Relaxed structures: F-43m ScNiBi(110) on P-4m2 Ga2AsP(112) [zincblende (110)]

3 cells of ScNiBi(110) on 2 of Ga2AsP(112), with [1-1-2] along [11-1]; the film is strained by +3.4% and +3.1% in the plane and −2.1% along its normal. The learned potential PET-MAD placed the film on the substrate, for up to three pairs of terminations. DFT then relaxed up to 6 Å on each side of the interface, with the rest of the substrate held and the rest of the film rigid, and the same atoms of each slab alone.

The strained slab of F-43m ScNiBi(110) alone (33 Bi, 33 Ni and 33 Sc atoms), relaxed in r2SCAN+rVV10:
99
Lattice="0 7.8446 0 -11.0655 0 0 0 0 35.84" pbc="T T F"
Bi -3.425 2.507 7.049
Bi -10.802 5.122 7.049
Bi -7.113 7.737 7.049
Sc -8.904 2.434 7.392
Ni -6.187 2.5 7.439
Sc -5.215 5.049 7.392
Ni -2.499 5.115 7.438
Ni -9.876 7.729 7.438
Sc -1.527 7.664 7.392
Sc -5.306 1.25 9.316
Sc -1.617 3.865 9.316
Sc -8.994 6.48 9.316
Ni -2.505 1.207 9.351
Bi -10.869 1.298 9.39
Ni -9.882 3.822 9.351
Bi -7.18 3.912 9.39
Ni -6.193 6.437 9.351
Bi -3.492 6.527 9.39
Sc -8.982 2.545 11.508
Ni -6.226 2.56 11.511
Bi -3.47 2.573 11.481
Bi -10.847 5.188 11.481
Sc -5.294 5.16 11.508
Ni -2.537 5.175 11.511
Ni -9.914 7.79 11.511
Bi -7.159 7.803 11.481
Sc -1.605 7.775 11.508
Bi -10.853 1.277 13.633
Sc -5.306 1.256 13.632
Ni -2.534 1.252 13.632
Ni -9.912 3.867 13.632
Bi -7.165 3.892 13.633
Sc -1.617 3.871 13.632
Sc -8.995 6.486 13.632
Ni -6.223 6.482 13.632
Bi -3.476 6.507 13.633
Sc -8.995 2.563 15.777
Ni -6.223 2.56 15.777
Bi -3.476 2.584 15.777
Bi -10.853 5.199 15.777
Sc -5.306 5.178 15.777
Ni -2.534 5.174 15.777
Ni -9.912 7.789 15.777
Bi -7.165 7.814 15.777
Sc -1.617 7.793 15.777
Bi -10.853 1.277 17.922
Sc -5.306 1.256 17.921
Ni -2.534 1.252 17.921
Ni -9.912 3.867 17.921
Bi -7.165 3.892 17.922
Sc -1.617 3.871 17.921
Sc -8.995 6.486 17.921
Ni -6.223 6.482 17.921
Bi -3.476 6.507 17.922
Sc -8.995 2.563 20.066
Ni -6.223 2.56 20.066
Bi -3.476 2.584 20.066
Bi -10.853 5.199 20.066
Sc -5.306 5.178 20.066
Ni -2.534 5.174 20.066
Ni -9.912 7.789 20.066
Bi -7.165 7.814 20.066
Sc -1.617 7.793 20.066
Bi -10.853 1.277 22.211
Sc -5.306 1.256 22.211
Ni -2.534 1.252 22.211
Ni -9.912 3.867 22.211
Bi -7.165 3.892 22.211
Sc -1.617 3.871 22.211
Sc -8.995 6.486 22.211
Ni -6.223 6.482 22.211
Bi -3.476 6.507 22.211
Sc -8.991 2.56 24.333
Ni -6.216 2.555 24.326
Sc -5.303 5.175 24.333
Ni -2.527 5.17 24.326
Ni -9.904 7.784 24.326
Sc -1.614 7.789 24.333
Bi -3.475 2.583 24.351
Bi -10.852 5.198 24.351
Bi -7.163 7.813 24.351
Bi -10.862 1.284 26.463
Sc -5.302 1.255 26.534
Ni -2.535 1.251 26.502
Ni -9.912 3.866 26.502
Bi -7.174 3.899 26.463
Sc -1.614 3.869 26.534
Sc -8.991 6.484 26.534
Ni -6.223 6.481 26.502
Bi -3.486 6.514 26.463
Ni -6.161 2.479 28.431
Ni -2.473 5.094 28.431
Ni -9.85 7.709 28.431
Sc -8.912 2.442 28.476
Sc -5.223 5.056 28.476
Sc -1.535 7.671 28.476
Bi -3.445 2.548 28.799
Bi -10.822 5.163 28.799
Bi -7.134 7.777 28.799
